Relaxed crystal structures

Ta2O2(Se2O5)(SeO3)2 (Pc), relaxed in r2SCAN+rVV10:
{"group": "Pc", "cell": {"a": 11.367, "b": 6.617, "c": 7.439, "beta": 109.13}, "sites": [["Ta", "2a", 0, -0.0076, 0], ["Ta", "2a", 0.3491, 0.5037, 0.9415], ["Se", "2a", 0.0091, 0.4533, 0.7653], ["Se", "2a", 0.3394, 0.0468, 0.1834], ["Se", "2a", 0.6617, 0.4792, 0.4621], ["Se", "2a", 0.6715, 0.0699, 0.8028], ["O", "2a", 0.003, 0.0766, 0.2518], ["O", "2a", 0.0078, 0.2966, 0.5801], ["O", "2a", 0.1663, 0.4886, 0.8569], ["O", "2a", 0.1848, 0.002, 0.0878], ["O", "2a", 0.3356, 0.2066, 0.3634], ["O", "2a", 0.3571, 0.4226, 0.6982], ["O", "2a", 0.3571, 0.2112, 1.0158], ["O", "2a", 0.5332, 0.4681, 0.5396], ["O", "2a", 0.5841, 0.103, 0.3537], ["O", "2a", 0.6773, 0.2445, 0.9942], ["O", "2a", 0.7701, 0.4123, 0.6591], ["O", "2a", 0.8178, 0.0276, 0.4141], ["O", "2a", 0.9939, 0.2876, 0.9332]]}
